Relaxed structures from a DFT study of an O vacancy holding one H in amorphous In-Ga-Zn oxide (In:Ga:Zn = 1:3:6)

They can include metastable forms and reference structures, such as a clean host or a free molecule. Learned potentials proposed many of the starting structures, and made any amorphous part.

A periodic cell (Ga21HIn7O83Zn42, charge -1), relaxed in HSE06:
154
Lattice="12.3624 0 0 0 12.3624 0 0 0 12.3624" pbc="T T T"
Zn 10.48 8.228 0.023
O 4.109 10.853 0.089
Zn 11.436 2.933 0.377
Ga 6.718 3.873 0.381
In 2.864 8.002 0.493
O 8.653 8.397 0.717
Ga 5.461 9.718 0.659
Zn 10.612 12.156 0.724
O 7.44 2.231 0.811
O 4.52 1.023 0.853
O 7.466 5.464 0.931
Ga 1.267 0.454 1.008
O 12.325 11.471 1.032
Zn 3.571 5.14 1.133
Zn 8.415 10.317 1.056
O 2.514 3.495 1.192
O 6.652 11.01 1.244
Zn 6.365 0.577 1.45
Zn 10.028 5.475 1.429
O 10.004 3.553 1.477
Ga 3.458 11.953 1.482
O 5.269 4.211 1.568
O 12.061 5.553 1.565
O 0.199 1.86 1.674
O 4.446 8.598 1.716
O 11.355 8.56 1.758
Ga 0.436 7.28 1.895
O 9.229 0.36 1.957
Ga 8.923 2.224 1.963
O 1.646 8.973 1.952
Ga 0.142 9.986 2.032
Zn 4.177 2.545 2.128
O 2.331 6.28 2.075
Zn 1.138 4.446 2.282
Ga 6.273 5.563 2.544
Zn 8.593 7.928 2.602
O 6.805 7.266 3.012
O 5.733 1.453 3.13
O 4.184 11.372 3.119
O 9.612 6.345 3.212
O 8.809 9.841 3.185
Ga 0.151 2.015 3.521
Zn 4.074 9.441 3.456
O 7.275 4.418 3.595
O 8.65 2.106 3.816
O 0.412 7.218 3.825
O 4.884 5.871 3.931
Zn 2.445 6.768 3.923
O 12.203 10.373 3.854
In 9.099 0.049 3.989
O 3.615 3.023 4.026
O 0.423 3.774 3.966
O 1.398 0.786 4.145
Ga 5.234 0.057 4.245
Zn 6.797 2.659 4.168
Zn 10.394 9.576 4.326
O 11.07 1.324 4.437
Ga 8.467 5.491 4.448
Zn 7.407 9.99 4.511
Zn 11.149 6.485 4.576
Ga 5.918 7.324 4.749
O 2.778 8.546 4.705
Zn 0.836 8.944 4.703
O 5.662 9.24 4.663
O 7.031 11.938 4.689
Ga 4.062 4.553 4.943
Ga 2.784 1.644 5.013
Zn 12.078 12.03 4.998
Zn 9.877 2.726 5.279
O 10.049 11.245 5.343
O 9.784 4.67 5.418
O 2.566 5.511 5.369
O 7.489 6.596 5.546
O 10.403 8.102 5.567
O 4.161 0.606 5.651
In 0.947 4.407 5.944
O 6.863 2.242 6.019
O 1.823 2.567 6.291
O 11.994 5.933 6.435
O 4.928 7.559 6.376
Zn 7.198 0.422 6.536
Ga 2.953 8.39 6.547
O 7.779 9.463 6.476
Zn 8.627 7.731 6.592
O 4.753 4.374 6.664
O 0.851 9.085 6.711
O 12.297 12.118 6.944
In 5.675 9.54 6.98
Zn 9.333 10.552 7.095
O 9.832 2.406 7.189
Zn 10.281 5.239 7.203
O 3.583 9.961 7.233
Ga 6.118 3.304 7.252
Zn 0.94 1.311 7.481
Zn 4.429 6.123 7.546
In 11.504 7.899 7.452
O 5.945 11.596 7.532
O 8.65 12.272 7.705
Ga 0.334 10.547 7.824
Zn 4.394 0.421 7.863
Zn 10.504 0.706 7.925
O 2.791 7.153 7.876
O 9.679 6.952 8.025
O 7.473 4.278 8.084
O 1.185 4.314 8.221
O 10.945 9.883 8.155
O 2.637 1.198 8.419
O 5.455 2.137 8.501
Zn 1.338 6.174 8.486
Zn 2.668 3.09 8.595
Ga 8.949 3.23 8.55
O 12.057 1.838 8.892
Zn 7.268 11.455 8.959
O 10.245 4.489 9.065
O 5.464 8.95 9.069
O 12.353 7.203 9.267
In 3.461 9.918 9.315
O 1.388 10.712 9.305
Zn 12.035 3.7 9.405
O 5.05 5.933 9.383
Zn 6.958 5.424 9.521
O 8.451 9.971 9.475
O 10.512 12.122 9.731
O 4.045 11.825 9.779
Zn 2.218 0.114 9.992
O 8.192 2.317 9.953
Zn 9.802 6.345 9.958
Zn 7.178 8.697 10.026
Ga 6.303 2.029 10.13
Ga 10.175 10.315 10.078
O 7.878 6.844 10.336
O 3.126 3.649 10.384
Zn 4.685 7.62 10.478
O 6.86 0.154 10.568
Zn 11.925 0.892 10.562
Zn 0.693 8.456 10.608
Ga 4.433 4.812 10.725
O 2.881 8.544 10.763
In 8.892 0.585 10.949
O 6.157 4.022 10.979
O 11.301 9.245 10.988
H 5.069 1.815 11.122
O 0.14 3.865 11.353
Zn 4.956 12.338 11.397
O 1.32 1.02 11.492
O 6.062 8.495 11.739
Zn 1.913 2.994 11.761
O 10.37 6.291 11.842
O 10.571 1.399 11.905
Zn 12.255 5.715 11.896
O 4.051 6.161 11.928
O 9.386 11.129 11.936
Zn 7.458 7.11 12.266
O 0.928 7.319 12.259

A periodic cell (Ga21HIn7O83Zn42, charge +1), relaxed in r2SCAN:
154
Lattice="12.3624 0 0 0 12.3624 0 0 0 12.3624" pbc="T T T"
Zn 10.512 8.298 0.049
O 4.258 10.542 0.158
Zn 11.332 3.125 0.302
Ga 6.698 3.971 0.466
In 2.754 8.093 0.516
O 8.683 8.386 0.722
Ga 5.495 9.233 0.719
Zn 10.658 12.229 0.759
Ga 1.19 0.84 0.936
O 7.439 2.345 0.896
O 7.641 5.481 0.877
Zn 5.945 1.08 1.084
Zn 3.53 5.25 1.147
O 0.073 11.73 1.086
O 2.513 3.555 1.151
Zn 8.576 10.327 1.152
Zn 9.817 5.455 1.272
O 11.976 5.465 1.41
O 6.673 10.441 1.473
O 2.846 0.571 1.636
O 9.988 3.545 1.583
O 5.245 4.411 1.629
O 0.188 2.182 1.724
O 11.562 8.712 1.727
Ga 3.377 11.173 1.669
Ga 0.285 7.128 1.842
O 4.402 8.273 1.839
O 2.065 9.822 1.769
O 9.245 0.354 1.972
O 2.255 6.466 2.045
Ga 0.278 10.178 2.026
Ga 8.886 2.219 2.058
Zn 3.735 2.37 2.219
Zn 0.945 4.265 2.168
H 6.193 10.837 2.22
Zn 8.509 7.899 2.598
Ga 6.228 5.59 2.676
O 5.468 1.454 2.972
O 9.684 6.377 3.094
O 6.769 7.263 3.143
O 4.504 10.998 3.142
O 8.752 9.833 3.253
O 7.369 4.342 3.462
Ga 0.039 2.059 3.592
Zn 4.226 9.079 3.647
O 0.382 7.25 3.743
O 12.213 10.434 3.836
O 8.497 2.013 3.89
O 0.39 3.819 3.99
Zn 2.334 6.734 3.963
In 9.037 12.326 3.991
Zn 6.642 2.645 4.062
O 3.476 2.978 4.082
Ga 5.172 0.028 4.182
O 1.254 0.775 4.183
Ga 8.656 5.343 4.275
O 5.063 5.713 4.295
Zn 10.4 9.597 4.288
O 10.968 1.302 4.431
Zn 11.153 6.484 4.566
Zn 7.315 9.902 4.627
O 6.94 11.877 4.646
Zn 0.726 8.947 4.672
O 2.706 8.529 4.814
Ga 2.667 1.57 5.046
O 5.641 8.919 5.001
Ga 3.971 4.441 5.057
Ga 6.162 7.077 5.081
Zn 12.023 12.045 5.069
Zn 9.804 2.658 5.281
O 10.004 4.598 5.272
O 2.538 5.513 5.393
O 10.065 11.232 5.37
O 7.85 6.433 5.495
O 10.505 8.143 5.528
O 4.043 0.471 5.569
O 6.525 2.196 5.926
In 0.88 4.416 5.966
O 1.772 2.556 6.332
O 12.017 6.021 6.436
Zn 7.138 0.438 6.487
Zn 8.732 7.808 6.484
O 7.801 9.48 6.535
Ga 2.581 8.708 6.685
O 0.742 9.196 6.689
O 4.414 4.15 6.896
O 5.811 7.135 7.008
O 12.265 12.148 7.029
Zn 10.276 5.248 7.087
Zn 9.314 10.615 7.112
O 9.745 2.465 7.181
In 5.686 9.405 7.197
Ga 6.034 3.262 7.299
O 3.608 10.026 7.376
Zn 4.231 6.1 7.519
In 11.481 7.898 7.511
O 5.944 11.56 7.545
Zn 0.994 1.272 7.608
Zn 4.382 0.292 7.736
O 8.608 12.346 7.669
O 2.755 7.254 7.763
O 9.653 6.936 7.944
Ga 0.205 10.59 7.943
Zn 10.456 0.805 7.953
O 7.394 4.332 7.966
Zn 2.898 3.197 8.151
O 1.28 4.382 8.203
O 10.839 9.873 8.197
O 2.789 1.208 8.314
Ga 8.92 3.389 8.523
Zn 6.839 6.141 8.544
Zn 1.355 6.237 8.512
O 5.521 2.079 8.61
O 12.045 1.895 8.877
O 10.289 4.573 8.98
Zn 7.254 11.598 8.982
Zn 12.075 3.768 9.314
O 4.979 5.787 9.331
O 5.357 9.016 9.268
O 12.355 7.201 9.35
O 1.272 10.331 9.379
In 3.419 10.093 9.542
O 8.346 10.096 9.589
O 10.536 12.16 9.735
Zn 9.712 6.347 9.869
O 8.347 2.47 9.996
O 4.121 11.976 10.039
Ga 6.508 2.13 10.13
O 7.801 6.879 10.063
Zn 7.119 8.766 10.106
Ga 10.105 10.364 10.12
Zn 2.909 1.086 10.242
O 3.193 3.272 10.239
Zn 12.03 0.908 10.524
Zn 4.578 7.444 10.46
Zn 0.691 8.684 10.504
O 6.912 0.342 10.601
Ga 4.434 4.589 10.624
O 2.891 8.508 10.813
In 8.984 0.691 10.988
O 11.254 9.31 11.004
O 5.927 3.582 11.184
O 0.085 4.034 11.271
O 1.382 1.263 11.48
Zn 1.852 3.318 11.665
O 3.835 5.924 11.747
Zn 12.176 5.915 11.69
O 6.064 8.163 11.746
Zn 5.114 12.167 11.671
O 10.255 6.368 11.771
O 10.709 1.452 11.91
O 9.39 11.202 12.004
Zn 7.677 6.995 12.055
O 0.811 7.492 12.312

A periodic cell (Ga21HIn7O83Zn42, charge +1), relaxed in HSE06:
154
Lattice="12.3624 0 0 0 12.3624 0 0 0 12.3624" pbc="T T T"
Zn 10.527 8.288 0.049
O 4.248 10.493 0.177
Zn 11.337 3.103 0.294
Ga 6.711 4.013 0.506
In 2.713 8.147 0.541
O 8.694 8.387 0.717
Ga 5.48 9.182 0.727
Zn 10.639 12.245 0.761
Ga 1.189 0.823 0.914
O 7.714 5.482 0.857
O 7.432 2.39 0.955
Zn 5.985 1.086 1.086
Zn 3.515 5.273 1.114
Zn 8.554 10.317 1.133
O 0.056 11.733 1.091
O 2.524 3.56 1.156
Zn 9.811 5.44 1.276
O 11.983 5.472 1.427
O 6.661 10.367 1.488
O 2.833 0.558 1.64
O 10.015 3.532 1.596
O 5.252 4.499 1.627
O 0.205 2.175 1.711
O 11.576 8.72 1.723
Ga 3.383 11.171 1.664
Ga 0.285 7.135 1.848
O 4.371 8.251 1.847
O 2.051 9.846 1.784
O 9.242 0.373 1.993
O 2.242 6.484 2.04
Ga 0.264 10.194 2.041
Ga 8.891 2.234 2.078
Zn 3.709 2.357 2.226
Zn 0.951 4.265 2.175
H 6.156 10.803 2.19
Zn 8.498 7.897 2.592
Ga 6.189 5.61 2.744
O 5.458 1.472 2.973
O 9.681 6.382 3.1
O 4.53 10.988 3.114
O 6.752 7.278 3.154
O 8.743 9.824 3.262
O 7.35 4.364 3.489
Ga 0.028 2.058 3.571
O 0.382 7.271 3.744
Zn 4.235 9.086 3.654
O 12.199 10.441 3.845
O 8.494 2.03 3.908
O 0.405 3.801 3.997
Zn 2.322 6.761 3.966
In 9.021 12.351 3.997
Ga 5.182 0.027 4.136
Zn 6.641 2.65 4.085
O 3.492 2.98 4.098
O 1.236 0.786 4.182
Ga 8.654 5.358 4.277
O 5.059 5.735 4.343
Zn 10.382 9.619 4.3
O 10.962 1.315 4.418
Zn 11.157 6.493 4.566
Zn 7.31 9.919 4.636
O 6.935 11.894 4.643
Zn 0.72 8.961 4.683
O 2.706 8.561 4.827
Ga 2.649 1.582 5.025
O 5.633 8.93 5.03
Ga 3.965 4.449 5.072
Ga 6.172 7.099 5.106
Zn 12.005 12.06 5.073
Zn 9.818 2.676 5.288
O 9.998 4.614 5.273
O 2.525 5.51 5.367
O 10.039 11.26 5.366
O 3.981 0.4 5.48
O 7.862 6.466 5.483
O 10.532 8.159 5.531
O 6.47 2.195 5.944
In 0.896 4.41 5.966
O 1.787 2.555 6.335
O 12.039 6.014 6.429
Zn 7.085 0.443 6.506
Zn 8.757 7.819 6.483
O 7.804 9.478 6.537
Ga 2.588 8.767 6.69
O 0.75 9.219 6.694
O 4.423 4.172 6.891
O 5.842 7.151 7.027
O 12.26 12.143 7.035
Zn 10.295 5.266 7.085
Zn 9.292 10.639 7.117
O 9.757 2.459 7.184
In 5.711 9.388 7.221
Ga 6.045 3.283 7.321
O 3.603 10.109 7.397
Zn 4.263 6.119 7.534
In 11.492 7.909 7.5
O 5.912 11.535 7.528
Zn 4.136 12.296 7.48
Zn 0.99 1.274 7.613
O 2.797 7.302 7.738
O 8.572 12.359 7.679
O 7.448 4.345 7.921
O 9.678 6.95 7.94
Zn 10.45 0.802 7.953
Ga 0.19 10.59 7.957
Zn 2.956 3.136 8.122
O 2.806 1.112 8.249
O 1.328 4.381 8.191
O 10.826 9.876 8.184
Ga 8.948 3.394 8.522
Zn 1.397 6.246 8.457
Zn 6.863 6.117 8.562
O 5.508 2.241 8.7
O 12.056 1.901 8.882
O 10.317 4.576 8.965
Zn 7.204 11.625 8.987
Zn 12.114 3.779 9.309
O 5.005 5.751 9.329
O 0.034 7.214 9.289
O 5.33 8.996 9.265
O 1.276 10.301 9.375
In 3.416 10.064 9.603
O 8.306 10.118 9.602
O 10.534 12.152 9.726
Zn 9.734 6.348 9.864
O 8.386 2.494 10.006
O 7.825 6.894 10.056
Zn 7.097 8.759 10.105
Ga 10.071 10.365 10.112
O 4.103 11.92 10.107
Zn 2.969 1.083 10.185
Ga 6.547 2.174 10.154
O 3.199 3.212 10.223
Zn 12.043 0.909 10.521
Zn 4.565 7.385 10.497
Zn 0.656 8.671 10.49
O 6.933 0.384 10.597
Ga 4.452 4.524 10.594
O 2.903 8.483 10.846
In 8.999 0.689 10.958
O 11.214 9.296 10.973
O 5.942 3.587 11.239
O 0.109 4.023 11.278
O 1.405 1.237 11.467
Zn 1.87 3.284 11.663
O 3.795 5.847 11.685
Zn 12.191 5.89 11.73
Zn 5.123 12.135 11.7
O 10.284 6.367 11.762
O 6.056 8.126 11.751
O 10.71 1.442 11.893
Zn 7.702 6.992 12.046
O 9.379 11.219 12.005
O 0.801 7.503 12.312

A periodic cell (Ga21HIn7O83Zn42, charge +1), relaxed in r2SCAN:
154
Lattice="12.3624 0 0 0 12.3624 0 0 0 12.3624" pbc="T T T"
Zn 10.452 8.293 0.047
O 4.155 10.652 0.129
Zn 11.298 3.126 0.24
Ga 6.647 3.826 0.515
In 2.858 8.09 0.499
O 8.63 8.394 0.737
Ga 5.584 9.561 0.742
Zn 10.643 12.18 0.725
H 3.499 0.736 0.778
Ga 1.098 0.849 0.887
O 7.394 2.196 0.92
O 7.421 5.449 0.914
Zn 8.424 10.348 1.049
O 0.064 11.709 1.1
Zn 6.176 0.586 1.23
O 2.537 3.533 1.164
Zn 3.512 5.248 1.161
Zn 9.93 5.481 1.294
O 6.646 10.959 1.314
O 12.036 5.457 1.4
O 2.841 0.489 1.49
O 9.918 3.556 1.479
O 0.163 2.19 1.713
O 5.19 4.275 1.709
O 11.53 8.658 1.702
Ga 3.314 10.991 1.739
Ga 0.345 7.131 1.809
O 4.466 8.541 1.826
O 1.973 9.727 1.766
O 9.277 0.345 1.955
Ga 8.892 2.195 2.038
O 2.345 6.544 2.045
Ga 0.205 10.136 2.026
Zn 0.941 4.207 2.149
Zn 4.041 2.674 2.29
Ga 6.276 5.555 2.637
Zn 8.509 7.914 2.617
O 5.475 1.379 2.962
O 9.675 6.359 3.083
O 6.779 7.234 3.155
O 8.71 9.847 3.26
O 4.222 11.023 3.315
O 7.378 4.295 3.462
Ga 0.069 2.039 3.6
O 0.387 7.231 3.719
Zn 4.229 9.077 3.698
O 12.169 10.404 3.837
O 8.519 1.97 3.874
In 8.983 12.257 3.949
O 0.394 3.808 3.973
Zn 2.337 6.725 3.971
O 1.321 0.755 4.085
Zn 6.663 2.585 4.072
O 3.537 2.998 4.137
Ga 5.132 12.353 4.205
Ga 8.659 5.312 4.272
O 5.075 5.699 4.29
Zn 10.348 9.588 4.329
O 11.005 1.288 4.438
Zn 11.157 6.48 4.558
Zn 7.269 9.899 4.611
Zn 0.711 8.926 4.671
O 6.905 11.87 4.675
O 2.689 8.507 4.824
Ga 2.68 1.568 5.029
O 5.639 8.887 5.02
Ga 3.986 4.471 5.111
Ga 6.175 7.048 5.077
Zn 12.002 12.023 5.056
Zn 9.813 2.622 5.275
O 10.013 4.571 5.263
O 2.524 5.51 5.404
O 10.036 11.242 5.379
O 7.862 6.399 5.499
O 10.494 8.117 5.535
O 4.061 0.515 5.622
O 6.563 2.215 5.947
In 0.862 4.406 5.953
O 1.725 2.533 6.283
O 11.997 6.009 6.443
Zn 7.128 0.434 6.502
Zn 8.717 7.793 6.491
O 7.8 9.47 6.522
Ga 2.571 8.685 6.685
O 0.727 9.158 6.692
O 4.418 4.17 6.944
O 5.844 7.121 7.021
O 12.29 12.126 7.007
Zn 10.251 5.234 7.087
Zn 9.283 10.616 7.13
O 9.742 2.468 7.18
In 5.698 9.397 7.203
Ga 6.041 3.266 7.318
O 3.611 9.997 7.363
In 11.461 7.87 7.538
O 5.942 11.551 7.549
Zn 0.997 1.269 7.593
Zn 4.261 6.129 7.571
O 8.597 12.354 7.699
Zn 4.378 0.307 7.751
O 2.755 7.243 7.777
Zn 10.454 0.799 7.934
Ga 0.201 10.568 7.93
O 7.393 4.337 8.002
O 9.619 6.918 7.97
Zn 2.897 3.237 8.155
O 1.264 4.372 8.183
O 10.834 9.854 8.185
O 2.782 1.277 8.321
Ga 8.915 3.375 8.53
Zn 1.353 6.225 8.505
O 5.531 2.068 8.616
Zn 6.868 6.158 8.576
O 12.034 1.895 8.85
O 10.273 4.567 8.997
Zn 7.224 11.596 9.002
Zn 12.066 3.764 9.3
O 5.382 9.023 9.271
O 5.008 5.827 9.375
O 12.35 7.155 9.382
O 1.258 10.295 9.375
In 3.409 10.072 9.516
O 8.359 10.1 9.555
O 10.57 12.136 9.705
Zn 9.665 6.321 9.912
O 4.111 11.972 9.919
O 8.344 2.445 10
Ga 6.501 2.114 10.147
O 7.773 6.889 10.145
Ga 10.119 10.345 10.104
Zn 2.959 1.138 10.236
Zn 7.138 8.805 10.154
O 3.196 3.347 10.253
Zn 12.046 0.894 10.482
Zn 4.651 7.502 10.495
Zn 0.699 8.662 10.523
O 6.888 0.333 10.646
Ga 4.468 4.626 10.657
O 2.92 8.495 10.799
In 9 0.663 10.947
O 11.239 9.259 10.993
O 5.925 3.56 11.199
O 0.087 4.041 11.257
O 1.388 1.272 11.461
Zn 12.195 5.945 11.639
Zn 5.008 12.27 11.588
Zn 1.854 3.337 11.669
O 3.971 5.973 11.828
O 10.26 6.346 11.81
O 6.069 8.346 11.81
O 10.734 1.419 11.886
O 9.41 11.175 11.949
Zn 7.53 7.006 12.142
O 0.88 7.473 12.302

A periodic cell (Ga21HIn7O83Zn42, charge +1), relaxed in HSE06:
154
Lattice="12.3624 0 0 0 12.3624 0 0 0 12.3624" pbc="T T T"
Zn 10.464 8.289 0.049
O 4.134 10.627 0.127
Zn 11.295 3.104 0.238
Ga 6.64 3.832 0.521
In 2.838 8.134 0.503
O 8.639 8.391 0.737
Ga 5.57 9.555 0.737
Zn 10.629 12.192 0.727
H 3.494 0.736 0.8
Ga 1.094 0.838 0.884
O 7.39 2.218 0.948
O 7.412 5.448 0.918
Zn 8.397 10.338 1.011
O 0.05 11.712 1.102
Zn 6.146 0.616 1.222
O 2.538 3.552 1.169
Zn 3.506 5.27 1.152
Zn 9.943 5.475 1.31
O 6.631 10.952 1.291
O 12.047 5.47 1.414
O 2.828 0.474 1.487
O 9.923 3.551 1.477
O 0.173 2.184 1.711
O 5.188 4.295 1.715
O 11.55 8.664 1.694
Ga 3.321 10.991 1.738
Ga 0.359 7.143 1.81
O 4.448 8.553 1.824
O 1.966 9.745 1.771
O 9.282 0.362 1.97
O 2.343 6.573 2.035
Ga 0.202 10.146 2.029
Ga 8.888 2.205 2.051
Zn 0.939 4.202 2.154
Zn 4.049 2.7 2.3
Ga 6.285 5.549 2.647
Zn 8.495 7.917 2.618
O 5.475 1.388 2.977
O 9.671 6.364 3.089
O 6.768 7.229 3.157
O 8.699 9.837 3.276
O 4.231 11.031 3.308
O 7.387 4.297 3.472
Ga 0.079 2.038 3.598
O 0.388 7.247 3.716
Zn 4.238 9.093 3.706
O 12.165 10.407 3.837
O 8.526 1.968 3.885
In 8.961 12.259 3.939
O 0.398 3.801 3.974
Zn 2.33 6.741 3.968
O 1.328 0.763 4.088
Zn 6.674 2.584 4.088
O 3.548 2.999 4.151
Ga 5.131 12.36 4.203
Ga 8.662 5.318 4.277
O 5.091 5.688 4.311
Zn 10.343 9.603 4.331
O 11.017 1.303 4.438
Zn 11.16 6.495 4.557
Zn 7.266 9.905 4.63
Zn 0.722 8.94 4.669
O 6.902 11.875 4.672
O 2.692 8.515 4.824
Ga 2.683 1.574 5.03
O 5.639 8.88 5.033
Ga 3.989 4.472 5.12
Ga 6.178 7.046 5.082
Zn 11.993 12.034 5.054
Zn 9.826 2.627 5.281
O 10.009 4.577 5.267
O 2.518 5.497 5.373
O 10.02 11.263 5.36
O 7.867 6.412 5.489
O 10.5 8.129 5.537
O 4.054 0.509 5.614
In 0.869 4.407 5.941
O 6.55 2.213 5.959
O 1.718 2.537 6.274
O 12.008 6.005 6.434
Zn 7.115 0.429 6.507
Zn 8.72 7.793 6.492
O 7.797 9.467 6.534
Ga 2.572 8.679 6.682
O 0.734 9.157 6.689
O 4.418 4.17 6.949
O 5.865 7.123 7.028
O 12.301 12.116 7.003
Zn 10.264 5.243 7.088
Zn 9.284 10.622 7.116
O 9.739 2.467 7.187
In 5.7 9.387 7.212
Ga 6.036 3.261 7.328
O 3.617 9.972 7.375
In 11.456 7.88 7.522
O 5.934 11.538 7.548
Zn 0.99 1.274 7.582
Zn 4.287 6.136 7.584
Zn 4.369 0.294 7.75
O 2.759 7.221 7.741
O 8.594 12.351 7.694
Zn 10.45 0.801 7.936
Ga 0.206 10.56 7.924
O 7.395 4.322 8.005
O 9.632 6.923 7.965
Zn 2.889 3.238 8.157
O 1.254 4.367 8.171
O 10.837 9.859 8.171
O 2.778 1.279 8.31
Ga 8.916 3.37 8.535
Zn 1.343 6.225 8.466
O 5.539 2.07 8.63
Zn 6.873 6.139 8.593
O 12.036 1.89 8.852
O 10.271 4.563 8.992
Zn 7.226 11.588 8.993
Zn 12.066 3.76 9.303
O 12.357 7.179 9.332
O 5.382 9.014 9.269
O 5.019 5.815 9.382
O 1.265 10.284 9.363
In 3.41 10.055 9.517
O 8.355 10.097 9.567
O 10.561 12.132 9.702
Zn 9.676 6.319 9.912
O 4.086 11.954 9.918
O 8.353 2.439 10.002
O 7.786 6.885 10.15
Ga 10.113 10.343 10.091
Zn 2.943 1.129 10.22
Ga 6.512 2.11 10.153
Zn 7.135 8.791 10.15
O 3.197 3.345 10.252
Zn 12.04 0.892 10.481
Zn 4.653 7.488 10.519
Zn 0.679 8.657 10.506
O 6.907 0.333 10.631
Ga 4.476 4.61 10.655
O 2.933 8.495 10.809
In 9.003 0.652 10.932
O 11.221 9.256 10.979
O 5.931 3.552 11.205
O 0.093 4.033 11.264
O 1.387 1.264 11.464
Zn 5 12.245 11.581
Zn 1.863 3.327 11.674
Zn 12.199 5.925 11.685
O 3.975 5.951 11.814
O 10.271 6.342 11.816
O 6.074 8.34 11.817
O 10.724 1.411 11.874
O 9.409 11.185 11.947
Zn 7.539 7.004 12.146
O 0.883 7.478 12.295

A periodic cell (Ga21HIn7O83Zn42, charge +1), relaxed in r2SCAN:
154
Lattice="12.3624 0 0 0 12.3624 0 0 0 12.3624" pbc="T T T"
Zn 10.496 8.296 0.023
O 4.34 10.838 0.24
Zn 11.301 3.147 0.25
Ga 6.542 3.758 0.523
In 2.849 8.156 0.53
O 8.655 8.326 0.687
Ga 5.593 9.537 0.813
Zn 10.579 12.225 0.771
O 7.356 2.139 0.906
O 7.324 5.388 0.865
Ga 1.168 0.884 0.965
Zn 8.466 10.251 1.008
O 2.454 3.557 1.111
Zn 3.485 5.217 1.154
O 0.003 11.81 1.179
Zn 9.949 5.521 1.25
O 12.029 5.466 1.381
O 9.889 3.596 1.455
Zn 6.702 0.364 1.614
O 2.877 0.702 1.562
O 2.039 9.918 1.644
O 6.729 10.827 1.553
O 0.125 2.208 1.734
O 5.117 4.168 1.727
O 11.59 8.699 1.676
Ga 3.344 11.281 1.719
Ga 0.351 7.137 1.79
O 4.448 8.525 1.852
O 9.096 0.367 1.959
O 2.331 6.57 2.012
Ga 0.262 10.191 1.996
Ga 8.854 2.277 2.052
Zn 0.901 4.195 2.15
Zn 3.852 2.427 2.196
Ga 6.221 5.517 2.586
Zn 8.489 7.889 2.588
O 5.537 1.311 2.929
O 9.671 6.355 3.041
O 6.761 7.195 3.093
O 8.759 9.782 3.229
O 4.198 11.079 3.333
O 7.368 4.285 3.41
Ga 0.054 2.037 3.612
O 0.373 7.201 3.703
Zn 4.193 9.15 3.675
O 12.207 10.405 3.819
O 8.515 2.024 3.883
Zn 2.34 6.707 3.931
Zn 6.618 2.601 4.044
O 0.38 3.8 4.001
In 9.048 12.33 4.01
O 3.555 2.937 4.088
O 1.285 0.766 4.175
Ga 8.632 5.328 4.221
O 5.061 5.683 4.243
Ga 5.146 12.354 4.239
Zn 10.38 9.577 4.283
O 10.969 1.279 4.425
Zn 11.15 6.447 4.544
Zn 7.293 9.906 4.536
Zn 0.679 8.891 4.65
O 6.94 11.882 4.671
O 2.672 8.489 4.766
Ga 6.155 7.059 5.011
O 5.65 8.907 4.96
Zn 12.039 12.008 5.049
Ga 2.698 1.563 5.054
Ga 3.978 4.436 5.05
O 10.005 4.625 5.231
Zn 9.816 2.678 5.265
O 2.528 5.492 5.356
O 7.848 6.423 5.444
O 10.071 11.216 5.367
O 10.521 8.114 5.51
O 4.092 0.533 5.662
O 6.578 2.241 5.92
In 0.884 4.406 5.973
O 1.801 2.551 6.333
O 12.015 6.017 6.444
Zn 8.724 7.801 6.439
Zn 7.11 0.453 6.493
O 7.813 9.483 6.465
Ga 2.581 8.648 6.613
O 0.748 9.167 6.666
O 4.412 4.189 6.892
O 5.832 7.129 6.967
O 12.286 12.151 7
Zn 10.261 5.268 7.068
Zn 9.294 10.603 7.122
O 9.761 2.518 7.164
In 5.739 9.387 7.165
Ga 6.031 3.315 7.263
O 3.641 9.965 7.253
Zn 4.265 6.122 7.55
In 11.47 7.89 7.517
O 8.621 0.019 7.642
Zn 0.986 1.29 7.594
O 5.962 11.559 7.58
Zn 4.398 0.336 7.795
O 2.755 7.249 7.763
Zn 10.453 0.833 7.926
O 9.618 6.951 7.94
Ga 0.229 10.582 7.891
O 7.37 4.375 7.996
Zn 2.883 3.191 8.232
O 1.24 4.374 8.178
O 10.874 9.88 8.171
O 2.743 1.208 8.396
O 5.5 2.103 8.548
Ga 8.912 3.432 8.498
Zn 1.346 6.227 8.493
Zn 6.856 6.232 8.569
O 12.021 1.905 8.86
O 10.267 4.614 8.981
Zn 7.322 11.603 8.968
O 5.368 8.963 9.229
Zn 12.042 3.784 9.289
O 1.285 10.345 9.345
O 5.014 5.849 9.363
O 0.009 7.21 9.363
In 3.396 9.952 9.366
O 8.425 10.07 9.431
O 10.514 12.186 9.713
Zn 9.639 6.377 9.89
O 4.087 11.852 9.892
O 8.341 2.505 9.965
Ga 6.492 2.211 10.054
O 7.763 6.98 10.129
Ga 10.135 10.372 10.07
Zn 2.69 0.703 10.247
O 3.149 3.459 10.203
Zn 7.08 8.941 10.269
Zn 11.972 0.933 10.516
Zn 4.65 7.49 10.545
Zn 0.71 8.693 10.532
O 6.856 0.476 10.613
Ga 4.433 4.668 10.643
O 2.929 8.546 10.83
In 8.958 0.722 10.961
O 11.269 9.342 11.009
Zn 5.476 11.46 11.129
O 5.825 3.505 11.206
O 0.067 4.029 11.244
H 6.711 10.45 11.259
O 1.332 1.231 11.475
Zn 1.854 3.304 11.605
Zn 12.226 5.938 11.62
O 3.966 5.981 11.844
O 10.292 6.361 11.769
O 10.668 1.453 11.923
O 5.99 8.239 11.905
O 9.368 11.22 11.957
Zn 7.487 6.955 12.115
O 0.885 7.485 12.278
